Relaxed structures from a DFT study of Cu on Si's site at the C core of the basal 90° Shockley partial in SiC (P63mc)

They can include metastable forms and reference structures, such as a clean host or a free molecule. Learned potentials proposed many of the starting structures, and made any amorphous part.

The defect in the dipole's cell (C448CuSi447, charge -2, net moment 1 μB), relaxed in r2SCAN:
896
Lattice="19.5527 -20.1928 -1.5565 17.7566 20.1928 1.5522 0 0 12.3107" pbc="T T T"
C 8.883 -5.506 -0.065
C 17.581 -17.965 -0.017
Si 19.378 -17.345 -0.014
C 19.458 -15.45 -0.013
Si 15.943 -14.795 -0.013
Si 21.252 -14.83 -0.015
C 15.971 -12.904 -0.012
C 21.286 -12.923 -0.015
Si 14.207 -12.272 -0.012
Si 19.516 -12.29 -0.013
Si 24.857 -12.314 -0.02
C 14.204 -10.4 -0.013
C 19.521 -10.396 -0.012
C 24.865 -10.397 -0.014
Si 12.427 -9.785 -0.015
Si 17.742 -9.765 -0.011
Si 23.085 -9.758 -0.012
Si 28.433 -9.76 -0.015
C 12.407 -7.913 -0.02
C 17.718 -7.872 -0.01
C 23.074 -7.845 -0.009
C 28.441 -7.828 -0.008
Si 8.879 -7.348 -0.037
Si 14.165 -7.275 -0.012
Si 19.487 -7.241 -0.009
Si 24.857 -7.199 -0.008
Si 30.234 -7.204 -0.016
C 14.123 -5.401 -0.009
C 19.433 -5.351 -0.007
C 24.827 -5.285 -0.003
C 30.259 -5.286 -0.021
Si 10.631 -4.871 -0.019
Si 5.403 -4.823 -0.021
Si 15.865 -4.743 -0.005
Si 21.198 -4.707 -0.008
Si 32.08 -4.688 -0.012
Si 26.617 -4.618 0.031
C 5.475 -2.959 -0.013
C 10.633 -3.048 -0.004
C 15.766 -2.854 0.003
C 21.084 -2.811 -0.01
C 32.16 -2.782 -0.018
Si 3.792 -2.241 0.006
Si 13.973 -2.244 0.005
Si 19.261 -2.197 -0.004
Si 24.64 -2.117 0.013
Si 30.374 -2.107 -0.03
C 13.784 -0.358 0.034
C 19.056 -0.313 -0.001
C 36.01 -0.304 -0.009
C 26.562 -2.683 0.092
C 4.046 -0.354 0.072
Si 5.973 0.214 0.074
Si 11.976 0.241 0.084
Si 27.17 0.537 0.371
Si 9.413 0.209 1.208
C 8.065 -3.033 1.364
Si 25.079 0.533 1.405
C 8.982 2.106 1.436
C 20.234 -17.981 1.529
C 22.124 -15.469 1.526
C 16.809 -15.432 1.525
Si 23.93 -14.861 1.516
Si 18.59 -14.81 1.525
C 13.327 -12.882 1.527
C 18.625 -12.913 1.525
C 23.956 -12.942 1.52
Si 16.859 -12.281 1.526
Si 22.183 -12.301 1.524
C 11.549 -10.41 1.526
C 16.859 -10.397 1.526
C 22.191 -10.396 1.527
C 27.541 -10.404 1.524
Si 9.771 -9.805 1.523
Si 15.083 -9.773 1.526
Si 20.409 -9.764 1.528
Si 25.761 -9.756 1.525
C 9.762 -7.944 1.51
C 15.06 -7.891 1.525
C 20.39 -7.862 1.53
C 25.761 -7.831 1.53
Si 11.524 -7.317 1.525
Si 16.82 -7.254 1.529
Si 22.166 -7.227 1.53
Si 27.548 -7.188 1.535
C 6.254 -5.469 1.515
C 11.503 -5.46 1.529
C 16.768 -5.369 1.532
C 22.116 -5.331 1.532
C 27.555 -5.266 1.547
Si 8.024 -4.872 1.454
Si 13.232 -4.778 1.53
Si 18.521 -4.725 1.533
Si 23.889 -4.677 1.534
Si 29.383 -4.655 1.532
C 2.88 -2.877 1.537
C 13.161 -2.891 1.546
C 18.409 -2.833 1.536
C 23.774 -2.782 1.537
C 29.453 -2.757 1.532
Si 6.368 -2.364 1.516
Si 11.383 -2.294 1.526
Si 16.603 -2.214 1.543
Si 21.935 -2.176 1.534
Si 33.116 -2.172 1.525
C 1.338 -0.319 1.549
C 21.693 -0.294 1.532
C 33.358 -0.28 1.498
Si 19.891 0.327 1.542
Si 35.163 0.336 1.52
Si 29.926 0.395 1.523
C 3.362 2.19 1.544
C 19.727 2.219 1.544
Si 5.208 2.779 1.524
Si 10.758 2.759 1.523
Si 21.469 2.863 1.541
Si 31.861 2.895 1.542
C 5.258 4.691 1.531
C 10.697 4.67 1.537
C 16.074 4.715 1.546
C 21.399 4.747 1.546
C 31.923 4.78 1.542
Si 7.068 5.307 1.506
Si 12.473 5.319 1.542
Si 17.84 5.355 1.545
Si 28.428 5.459 1.548
C 7.08 7.237 1.53
C 12.449 7.234 1.542
C 17.801 7.25 1.544
C 23.12 7.279 1.547
C 28.427 7.321 1.542
Si 10.657 7.857 1.54
Si 16.015 7.871 1.545
Si 21.343 7.885 1.544
Si 26.652 7.916 1.548
C 10.66 9.779 1.544
C 16.008 9.766 1.545
C 21.328 9.76 1.542
C 26.644 9.773 1.538
Si 14.23 10.405 1.545
Si 19.557 10.394 1.543
Si 24.867 10.382 1.539
C 24.864 12.244 1.533
C 14.251 12.312 1.547
C 19.568 12.281 1.543
Si 16.04 12.931 1.546
Si 21.345 12.894 1.54
C 16.093 14.824 1.547
C 21.382 14.768 1.54
Si 17.892 15.449 1.546
Si 16.257 17.994 1.549
Si 27.66 -2.093 1.608
C 11.177 -0.409 1.622
C 16.395 -0.329 1.562
Si 3.156 0.296 1.558
Si 14.569 0.29 1.587
C 14.392 2.184 1.558
C 30.084 2.289 1.558
C 24.913 2.385 1.552
Si 16.155 2.823 1.551
Si 26.664 2.991 1.602
C 26.667 4.845 1.573
Si 23.148 5.402 1.551
C 18.001 17.344 1.551
C 6.747 -0.531 1.744
C 28.155 -0.239 1.738
C 8.276 -0.526 2.471
Si 8.799 -2.352 2.903
Si 8.88 -7.337 3.044
C 8.874 -5.482 3.019
Si 10.61 -4.822 3.049
Si 24.681 -2.121 3.045
C 24.41 -0.238 3.002
C 30.819 -0.248 3.014
Si 7.955 2.718 2.967
C 7.958 4.649 3.03
C 17.576 -17.964 3.063
Si 19.374 -17.344 3.066
C 19.456 -15.449 3.065
Si 15.953 -14.782 3.065
Si 21.25 -14.828 3.064
C 15.978 -12.897 3.066
C 21.284 -12.922 3.063
Si 14.21 -12.275 3.067
Si 19.515 -12.29 3.065
Si 24.858 -12.317 3.058
C 14.206 -10.403 3.066
C 19.52 -10.396 3.067
C 24.867 -10.399 3.064
Si 12.43 -9.79 3.064
Si 17.741 -9.766 3.067
Si 23.086 -9.759 3.066
Si 28.433 -9.76 3.066
C 12.415 -7.924 3.059
C 17.717 -7.873 3.068
C 23.075 -7.846 3.068
C 28.441 -7.827 3.074
Si 14.168 -7.278 3.063
Si 19.486 -7.242 3.069
Si 24.858 -7.201 3.069
Si 30.234 -7.204 3.076
C 14.128 -5.404 3.065
C 19.431 -5.352 3.072
C 24.83 -5.289 3.07
C 30.26 -5.286 3.084
Si 5.408 -4.821 3.06
Si 15.867 -4.743 3.072
Si 21.195 -4.709 3.071
Si 32.086 -4.695 3.073
Si 26.62 -4.621 3.076
C 5.489 -2.948 3.066
C 10.569 -2.934 3.058
C 15.768 -2.851 3.081
C 21.077 -2.816 3.072
C 32.18 -2.801 3.077
C 26.57 -2.687 3.079
Si 3.783 -2.251 3.073
Si 13.973 -2.241 3.088
Si 19.258 -2.199 3.076
Si 30.412 -2.11 3.069
C 3.969 -0.355 3.102
C 13.717 -0.36 3.149
C 19.047 -0.316 3.076
C 35.995 -0.302 3.072
Si 5.773 0.233 3.127
Si 0.503 0.319 3.088
Si 17.245 0.311 3.09
Si 22.553 0.358 3.051
Si 32.564 0.361 3.05
C 6.076 2.128 3.061
C 11.675 2.128 3.098
C 17.076 2.205 3.087
C 22.356 2.245 3.083
C 32.712 2.256 3.075
C 27.528 2.377 3.149
Si 2.499 2.824 3.085
Si 13.455 2.785 3.097
Si 18.826 2.842 3.082
Si 24.072 2.928 3.102
Si 34.49 2.87 3.074
Si 29.279 2.999 3.092
C 13.384 4.687 3.085
C 18.745 4.729 3.083
C 24.033 4.798 3.101
C 29.302 4.851 3.082
Si 9.762 5.279 3.067
Si 15.159 5.336 3.085
Si 20.502 5.372 3.084
Si 25.784 5.444 3.107
Si 31.073 5.438 3.081
C 9.761 7.214 3.077
C 15.126 7.242 3.084
C 20.465 7.259 3.083
C 25.771 7.308 3.09
Si 7.979 7.863 3.071
Si 13.334 7.862 3.084
Si 18.684 7.877 3.083
Si 23.995 7.902 3.085
Si 29.311 7.921 3.082
C 13.333 9.771 3.084
C 18.672 9.763 3.082
C 23.983 9.765 3.079
Si 11.553 10.421 3.083
Si 16.899 10.399 3.083
Si 22.211 10.388 3.08
C 11.568 12.347 3.086
C 16.917 12.297 3.084
C 22.215 12.263 3.078
Si 18.699 12.917 3.082
Si 23.99 12.865 3.072
Si 13.366 12.953 3.084
C 18.749 14.804 3.084
C 13.409 14.853 3.084
Si 20.538 15.425 3.08
Si 15.221 15.468 3.085
C 15.324 17.366 3.085
Si 18.91 17.978 3.091
Si 11.836 0.225 3.2
Si 27.876 0.564 3.444
Si 8.337 0.211 4.282
C 8.053 -3.007 4.497
Si 29.971 0.541 4.472
C 8.797 2.086 4.504
C 20.234 -17.98 4.604
C 22.124 -15.467 4.601
C 16.807 -15.434 4.604
Si 23.93 -14.86 4.598
Si 18.59 -14.812 4.605
C 13.324 -12.889 4.606
C 18.624 -12.914 4.605
C 23.956 -12.941 4.597
Si 16.859 -12.281 4.606
Si 22.183 -12.301 4.602
C 11.55 -10.41 4.603
C 16.859 -10.397 4.606
C 22.191 -10.396 4.604
C 27.54 -10.407 4.6
Si 9.773 -9.807 4.598
Si 15.083 -9.771 4.605
Si 20.41 -9.763 4.605
Si 25.761 -9.756 4.604
C 9.764 -7.948 4.582
C 15.059 -7.889 4.605
C 20.391 -7.86 4.607
C 25.76 -7.829 4.608
Si 11.523 -7.315 4.59
Si 16.82 -7.253 4.607
Si 22.168 -7.224 4.608
Si 27.543 -7.179 4.614
C 6.255 -5.472 4.592
C 11.502 -5.454 4.583
C 16.767 -5.369 4.611
C 22.123 -5.326 4.609
C 27.532 -5.242 4.626
Si 8.017 -4.863 4.556
Si 13.24 -4.791 4.605
Si 18.521 -4.725 4.612
Si 23.901 -4.67 4.608
Si 29.337 -4.604 4.609
C 2.88 -2.872 4.612
C 13.177 -2.915 4.616
C 18.408 -2.833 4.616
C 23.808 -2.767 4.6
C 29.335 -2.629 4.605
Si 11.406 -2.356 4.628
Si 6.371 -2.303 4.601
Si 16.605 -2.215 4.621
Si 21.946 -2.174 4.604
Si 33.127 -2.173 4.607
C 1.351 -0.32 4.633
C 16.409 -0.329 4.631
C 21.693 -0.294 4.582
C 33.358 -0.281 4.605
Si 19.89 0.327 4.605
Si 35.16 0.337 4.614
Si 25.119 0.386 4.601
C 3.37 2.185 4.628
C 14.405 2.184 4.63
C 19.723 2.219 4.62
C 24.96 2.283 4.633
C 30.143 2.391 4.621
Si 10.683 2.682 4.606
Si 5.214 2.773 4.623
Si 16.163 2.825 4.626
Si 21.463 2.863 4.619
Si 31.894 2.937 4.616
C 10.659 4.624 4.615
C 5.261 4.685 4.613
C 16.077 4.716 4.623
C 21.396 4.748 4.622
C 26.665 4.832 4.649
C 31.943 4.809 4.618
Si 7.07 5.291 4.59
Si 12.453 5.295 4.62
Si 17.842 5.356 4.622
Si 23.142 5.414 4.628
Si 28.428 5.448 4.631
C 7.082 7.225 4.606
C 12.438 7.22 4.62
C 17.802 7.251 4.621
C 23.116 7.287 4.624
C 28.428 7.315 4.623
Si 10.653 7.854 4.617
Si 16.015 7.87 4.621
Si 21.34 7.888 4.622
Si 26.653 7.914 4.626
C 10.659 9.777 4.62
C 16.008 9.766 4.621
C 21.327 9.762 4.619
C 26.644 9.771 4.615
Si 14.23 10.406 4.622
Si 19.557 10.395 4.621
Si 24.869 10.382 4.616
C 24.867 12.247 4.61
C 14.25 12.314 4.623
C 19.569 12.283 4.621
Si 16.039 12.931 4.622
Si 21.346 12.896 4.618
C 16.092 14.825 4.623
C 21.385 14.772 4.618
Si 17.89 15.45 4.623
C 17.996 17.347 4.627
Si 16.251 17.995 4.626
Si 27.379 -2.065 4.674
C 6.586 -0.409 4.674
Si 3.177 0.292 4.657
Si 14.596 0.29 4.651
Si 26.67 2.972 4.676
C 11.039 -0.527 4.83
C 26.894 -0.233 4.799
C 9.501 -0.546 5.482
Si 8.961 -2.369 5.981
C 17.581 -17.965 6.139
Si 19.378 -17.346 6.144
C 19.459 -15.45 6.143
Si 15.943 -14.795 6.143
Si 21.253 -14.83 6.143
C 15.971 -12.904 6.143
C 21.286 -12.924 6.142
Si 14.207 -12.272 6.143
Si 19.516 -12.29 6.143
Si 24.858 -12.316 6.136
C 14.204 -10.4 6.143
C 19.521 -10.396 6.144
C 24.866 -10.398 6.142
Si 12.427 -9.785 6.142
Si 17.742 -9.765 6.145
Si 23.085 -9.759 6.143
Si 28.433 -9.761 6.141
C 12.408 -7.913 6.138
C 17.718 -7.872 6.146
C 23.075 -7.845 6.146
C 28.441 -7.828 6.147
Si 8.881 -7.351 6.119
Si 14.165 -7.276 6.145
Si 19.487 -7.241 6.147
Si 24.857 -7.2 6.147
Si 30.234 -7.205 6.139
C 8.886 -5.51 6.09
C 14.124 -5.402 6.149
C 19.433 -5.351 6.149
C 30.258 -5.286 6.134
Si 10.634 -4.876 6.138
Si 5.402 -4.823 6.126
Si 21.198 -4.707 6.148
Si 32.08 -4.688 6.143
C 10.644 -3.048 6.149
C 5.47 -2.95 6.115
C 21.084 -2.812 6.146
C 32.16 -2.782 6.138
Si 30.374 -2.107 6.126
C 24.233 -0.262 6.105
C 36.007 -0.304 6.146
C 30.641 -0.215 6.079
Si 22.489 0.349 6.131
Si 32.498 0.372 6.123
C 11.696 2.127 6.147
Si 7.96 2.718 6.098
C 7.96 4.649 6.127
Si 7.979 7.86 6.149
Si 23.991 12.863 6.15
C 24.827 -5.286 6.153
Si 15.866 -4.744 6.152
Si 26.617 -4.618 6.187
C 15.767 -2.855 6.16
C 26.562 -2.683 6.247
Si 3.781 -2.244 6.155
Si 13.976 -2.248 6.165
Si 19.261 -2.198 6.153
Si 24.64 -2.117 6.168
C 4.034 -0.353 6.208
C 13.781 -0.362 6.191
C 19.057 -0.313 6.157
Si 11.977 0.233 6.238
Si 0.501 0.32 6.163
Si 17.239 0.312 6.173
C 6.101 2.132 6.177
C 17.072 2.205 6.167
C 22.348 2.244 6.153
C 32.7 2.257 6.154
C 27.516 2.353 6.227
Si 2.497 2.826 6.165
Si 13.464 2.795 6.159
Si 18.826 2.84 6.162
Si 24.067 2.932 6.156
Si 29.27 2.947 6.175
Si 34.486 2.867 6.156
C 13.386 4.692 6.16
C 18.745 4.728 6.161
C 24.03 4.8 6.159
C 29.295 4.819 6.168
Si 9.761 5.279 6.152
Si 15.16 5.338 6.159
Si 20.502 5.371 6.161
Si 25.784 5.441 6.181
Si 31.066 5.426 6.159
C 9.761 7.215 6.155
C 15.127 7.242 6.159
C 20.465 7.258 6.161
C 25.771 7.307 6.167
Si 13.335 7.86 6.158
Si 18.684 7.877 6.16
Si 23.995 7.901 6.163
Si 29.312 7.922 6.159
C 13.335 9.769 6.159
C 18.672 9.763 6.159
C 23.983 9.764 6.156
Si 11.555 10.416 6.16
Si 16.898 10.399 6.16
Si 22.211 10.387 6.157
C 11.574 12.335 6.163
C 16.916 12.297 6.161
C 22.215 12.263 6.156
Si 13.368 12.95 6.163
Si 18.698 12.917 6.16
C 13.415 14.85 6.166
C 18.748 14.805 6.16
Si 20.537 15.427 6.158
Si 15.224 15.467 6.164
C 15.33 17.364 6.166
Si 18.909 17.978 6.168
Si 5.912 0.224 6.263
Si 27.17 0.537 6.526
Si 9.374 0.206 7.337
C 8.049 -3.049 7.511
Si 8.019 -4.879 7.611
Si 25.079 0.533 7.56
C 8.986 2.106 7.556
C 20.236 -17.983 7.685
C 22.126 -15.471 7.683
C 16.809 -15.432 7.681
Si 23.934 -14.864 7.678
Si 18.59 -14.81 7.681
C 13.327 -12.882 7.683
C 18.625 -12.913 7.681
C 23.958 -12.943 7.676
Si 16.859 -12.281 7.681
Si 22.185 -12.301 7.68
C 11.549 -10.41 7.681
C 16.859 -10.397 7.682
C 22.192 -10.396 7.682
C 27.541 -10.405 7.679
Si 9.771 -9.805 7.679
Si 15.083 -9.773 7.682
Si 20.41 -9.764 7.683
Si 25.762 -9.757 7.681
C 9.762 -7.945 7.666
C 15.06 -7.891 7.682
C 20.39 -7.862 7.685
C 25.761 -7.831 7.685
Si 11.522 -7.314 7.683
Si 16.82 -7.253 7.685
Si 22.166 -7.227 7.685
Si 27.548 -7.188 7.69
C 6.247 -5.475 7.663
C 11.499 -5.456 7.688
C 16.768 -5.369 7.689
C 22.116 -5.331 7.688
C 27.555 -5.266 7.702
Si 13.229 -4.777 7.688
Si 18.521 -4.725 7.689
Si 23.889 -4.677 7.69
Si 29.383 -4.655 7.688
C 2.879 -2.879 7.689
C 13.154 -2.889 7.702
C 18.408 -2.832 7.692
C 23.774 -2.782 7.692
C 29.453 -2.757 7.688
Si 6.347 -2.38 7.658
Si 11.373 -2.295 7.691
Si 16.6 -2.213 7.701
Si 21.935 -2.176 7.69
Si 33.117 -2.173 7.681
C 1.338 -0.32 7.699
C 16.389 -0.329 7.719
C 21.693 -0.294 7.688
C 33.359 -0.28 7.654
Si 3.159 0.293 7.72
Si 14.557 0.288 7.749
Si 19.892 0.327 7.699
Si 35.164 0.336 7.677
Si 29.926 0.395 7.679
C 3.361 2.188 7.702
C 14.387 2.183 7.71
C 19.728 2.22 7.7
C 30.084 2.289 7.713
C 24.913 2.385 7.708
Si 5.207 2.778 7.709
Si 10.752 2.758 7.679
Si 16.153 2.822 7.705
Si 21.469 2.863 7.697
Si 31.861 2.895 7.698
C 5.257 4.69 7.69
C 10.695 4.668 7.691
C 16.073 4.714 7.7
C 21.399 4.747 7.701
C 26.667 4.845 7.729
C 31.923 4.78 7.697
Si 7.069 5.297 7.675
Si 12.47 5.318 7.7
Si 17.839 5.354 7.699
Si 23.148 5.402 7.707
Si 28.428 5.458 7.703
C 7.08 7.232 7.682
C 12.448 7.233 7.699
C 17.801 7.25 7.698
C 23.12 7.279 7.702
C 28.428 7.321 7.697
Si 10.655 7.854 7.696
Si 16.015 7.87 7.699
Si 21.342 7.885 7.699
Si 26.652 7.915 7.703
C 10.66 9.778 7.697
C 16.008 9.766 7.699
C 21.328 9.76 7.696
C 26.644 9.773 7.693
Si 14.23 10.405 7.699
Si 19.557 10.394 7.698
Si 24.867 10.381 7.694
C 24.865 12.242 7.687
C 14.251 12.312 7.701
C 19.568 12.281 7.698
Si 16.04 12.93 7.7
Si 21.344 12.894 7.695
C 16.093 14.824 7.702
C 21.381 14.769 7.693
Si 17.891 15.449 7.702
C 17.998 17.344 7.706
Si 16.255 17.994 7.704
Si 27.66 -2.093 7.763
C 6.69 -0.551 7.837
C 11.134 -0.411 7.756
Si 26.664 2.991 7.758
C 28.155 -0.239 7.893
C 8.181 -0.54 8.461
Si 8.756 -2.284 9.052
C 17.577 -17.964 9.219
Si 19.375 -17.345 9.221
C 19.456 -15.449 9.22
Si 15.953 -14.781 9.221
Si 21.25 -14.829 9.219
C 15.978 -12.896 9.221
C 21.285 -12.923 9.219
Si 14.21 -12.274 9.223
Si 19.515 -12.29 9.22
Si 24.862 -12.319 9.213
C 14.206 -10.402 9.222
C 19.52 -10.397 9.222
C 24.868 -10.399 9.219
Si 12.43 -9.79 9.219
Si 17.742 -9.766 9.222
Si 23.087 -9.76 9.221
Si 28.434 -9.76 9.22
C 12.414 -7.923 9.215
C 17.717 -7.873 9.224
C 23.075 -7.846 9.224
C 28.441 -7.827 9.23
Si 8.878 -7.335 9.2
Si 14.167 -7.276 9.219
Si 19.486 -7.242 9.224
Si 24.858 -7.201 9.224
Si 30.234 -7.204 9.231
C 8.869 -5.484 9.173
C 14.125 -5.402 9.222
C 19.431 -5.352 9.227
C 24.83 -5.289 9.225
C 30.261 -5.286 9.239
Si 5.403 -4.83 9.212
Si 10.596 -4.806 9.205
Si 15.864 -4.741 9.228
Si 21.195 -4.709 9.226
Si 32.087 -4.696 9.229
Si 26.62 -4.621 9.231
C 5.48 -2.972 9.21
C 10.542 -2.913 9.214
C 15.761 -2.85 9.237
C 21.077 -2.816 9.227
C 32.18 -2.801 9.233
C 26.57 -2.687 9.234
Si 3.787 -2.248 9.228
Si 13.961 -2.237 9.247
Si 19.257 -2.199 9.232
Si 24.681 -2.121 9.201
Si 30.412 -2.111 9.225
C 3.971 -0.358 9.249
C 19.045 -0.315 9.231
C 35.999 -0.303 9.228
C 24.41 -0.238 9.157
C 30.819 -0.248 9.169
Si 0.51 0.317 9.245
Si 17.242 0.312 9.245
Si 22.553 0.358 9.206
Si 32.565 0.361 9.206
C 6.095 2.111 9.223
C 11.672 2.138 9.249
C 17.073 2.206 9.241
C 22.356 2.245 9.238
C 32.712 2.256 9.23
Si 8.004 2.647 9.171
Si 2.503 2.82 9.246
Si 13.45 2.785 9.25
Si 18.824 2.842 9.237
Si 34.49 2.87 9.23
Si 29.279 2.999 9.248
C 7.964 4.639 9.181
C 13.386 4.691 9.24
C 18.744 4.73 9.237
C 29.302 4.851 9.237
Si 9.761 5.277 9.23
Si 15.159 5.337 9.239
Si 20.501 5.372 9.239
Si 31.073 5.438 9.236
C 9.763 7.218 9.232
C 15.128 7.243 9.238
C 20.465 7.259 9.238
C 25.771 7.308 9.246
Si 7.981 7.859 9.226
Si 13.338 7.867 9.238
Si 18.684 7.877 9.237
Si 23.995 7.902 9.241
Si 29.311 7.921 9.237
C 13.335 9.775 9.237
C 18.672 9.762 9.237
C 23.983 9.764 9.234
Si 11.554 10.422 9.237
Si 16.898 10.399 9.238
Si 22.21 10.386 9.235
C 11.568 12.348 9.24
C 16.916 12.297 9.239
C 22.212 12.261 9.233
Si 18.698 12.916 9.238
Si 23.987 12.862 9.225
Si 13.366 12.953 9.239
C 18.749 14.804 9.239
C 13.409 14.853 9.24
Si 20.537 15.424 9.236
Si 15.221 15.468 9.241
C 15.325 17.366 9.241
Si 18.91 17.978 9.245
C 13.685 -0.359 9.303
Si 5.824 0.202 9.303
C 27.528 2.377 9.304
Si 24.072 2.928 9.257
C 24.033 4.798 9.256
Si 25.784 5.444 9.262
Si 11.773 0.236 9.366
Si 27.876 0.564 9.599
Cu 8.37 0.253 10.373
C 8.046 -3.002 10.65
Si 29.971 0.541 10.627
Si 23.933 -14.861 10.746
C 9.762 -7.947 10.738
Si 11.521 -7.311 10.743
C 6.253 -5.471 10.749
C 11.496 -5.45 10.735
Si 8.016 -4.851 10.708
C 21.693 -0.294 10.737
C 8.917 2.215 10.691
Si 7.083 5.28 10.742
C 20.235 -17.981 10.758
C 22.125 -15.468 10.755
C 16.806 -15.434 10.76
Si 18.589 -14.812 10.76
C 13.324 -12.889 10.762
C 18.624 -12.913 10.76
C 23.957 -12.942 10.751
Si 16.859 -12.28 10.761
Si 22.184 -12.301 10.756
C 11.549 -10.41 10.758
C 16.859 -10.397 10.762
C 22.192 -10.396 10.759
C 27.54 -10.405 10.756
Si 9.772 -9.806 10.753
Si 15.083 -9.771 10.76
Si 20.41 -9.763 10.761
Si 25.762 -9.756 10.758
C 15.059 -7.888 10.76
C 20.391 -7.86 10.763
C 25.76 -7.828 10.763
Si 16.819 -7.253 10.762
Si 22.168 -7.224 10.763
Si 27.543 -7.179 10.769
C 16.767 -5.369 10.766
C 22.123 -5.325 10.764
C 27.532 -5.242 10.781
Si 13.232 -4.785 10.76
Si 18.52 -4.725 10.767
Si 23.901 -4.67 10.763
Si 29.337 -4.604 10.764
C 2.887 -2.874 10.771
C 13.163 -2.909 10.772
C 18.407 -2.833 10.77
C 23.808 -2.766 10.755
C 29.335 -2.629 10.76
Si 6.349 -2.318 10.758
Si 11.384 -2.341 10.79
Si 16.601 -2.213 10.775
Si 21.946 -2.174 10.759
Si 33.128 -2.173 10.763
Si 27.379 -2.065 10.829
C 6.513 -0.506 10.826
C 1.359 -0.321 10.791
C 16.403 -0.328 10.783
C 33.36 -0.281 10.76
Si 3.2 0.284 10.811
Si 14.583 0.291 10.8
Si 19.89 0.327 10.759
Si 35.162 0.337 10.77
Si 25.119 0.386 10.756
C 3.379 2.18 10.785
C 14.402 2.187 10.784
C 19.722 2.219 10.774
C 24.96 2.283 10.789
C 30.142 2.391 10.776
Si 10.692 2.732 10.764
Si 5.234 2.757 10.774
Si 16.159 2.825 10.78
Si 21.463 2.863 10.774
Si 31.894 2.937 10.772
Si 26.67 2.972 10.831
C 5.268 4.678 10.768
C 10.694 4.669 10.773
C 16.077 4.717 10.778
C 21.396 4.748 10.777
C 26.665 4.832 10.804
C 31.942 4.809 10.773
Si 12.465 5.317 10.776
Si 17.842 5.356 10.777
Si 23.142 5.414 10.783
Si 28.428 5.448 10.786
C 7.085 7.224 10.761
C 12.45 7.236 10.775
C 17.803 7.251 10.777
C 23.116 7.287 10.779
C 28.427 7.315 10.778
Si 10.657 7.857 10.771
Si 16.016 7.872 10.776
Si 21.34 7.888 10.777
Si 26.652 7.914 10.781
C 10.66 9.78 10.775
C 16.008 9.767 10.776
C 21.326 9.762 10.775
C 26.644 9.771 10.771
Si 14.23 10.408 10.777
Si 19.556 10.394 10.776
Si 24.868 10.383 10.772
C 24.864 12.248 10.765
C 14.25 12.315 10.778
C 19.567 12.28 10.776
Si 16.04 12.931 10.778
Si 21.343 12.893 10.773
C 16.093 14.825 10.779
C 21.38 14.766 10.772
Si 17.891 15.45 10.779
C 17.999 17.347 10.784
Si 16.254 17.995 10.782
C 10.994 -0.52 11.024
C 26.894 -0.233 10.954
C 9.477 -0.522 11.774
Si 8.95 -2.331 12.122
C 30.641 -0.215 12.234
Si 8.011 2.709 12.223
C 24.233 -0.262 12.26
Si 0.505 0.319 12.317
Si 17.237 0.312 12.324
Si 22.489 0.349 12.286
Si 32.498 0.372 12.278
C 6.131 2.125 12.323
C 11.707 2.14 12.309
C 17.071 2.205 12.322
C 22.347 2.244 12.309
C 32.7 2.257 12.309
Si 2.5 2.824 12.314
Si 13.467 2.8 12.317
Si 18.825 2.84 12.317
Si 24.066 2.932 12.311
Si 29.27 2.947 12.33
Si 34.486 2.867 12.311
C 7.969 4.66 12.293
C 13.394 4.699 12.316
C 18.744 4.728 12.317
C 24.03 4.8 12.315
C 29.295 4.819 12.323
Si 9.768 5.29 12.301
Si 15.164 5.341 12.316
Si 20.502 5.371 12.317
Si 25.784 5.442 12.336
Si 31.066 5.426 12.314
C 9.765 7.224 12.311
C 15.13 7.245 12.316
C 20.465 7.259 12.316
C 25.771 7.307 12.322
Si 7.981 7.861 12.303
Si 13.339 7.867 12.314
Si 18.684 7.877 12.316
Si 23.994 7.901 12.318
Si 29.311 7.922 12.314
C 13.337 9.773 12.316
C 18.672 9.762 12.315
C 23.983 9.764 12.312
Si 11.556 10.417 12.315
Si 16.898 10.399 12.316
Si 22.211 10.387 12.313
C 11.574 12.337 12.319
C 16.916 12.297 12.317
C 22.215 12.263 12.311
Si 18.699 12.917 12.315
Si 23.99 12.866 12.306
Si 13.369 12.95 12.319
C 13.415 14.85 12.322
C 18.749 14.805 12.317
Si 20.539 15.427 12.315
Si 15.224 15.467 12.32
C 15.332 17.364 12.322
Si 18.916 17.979 12.326
C 27.516 2.353 12.383
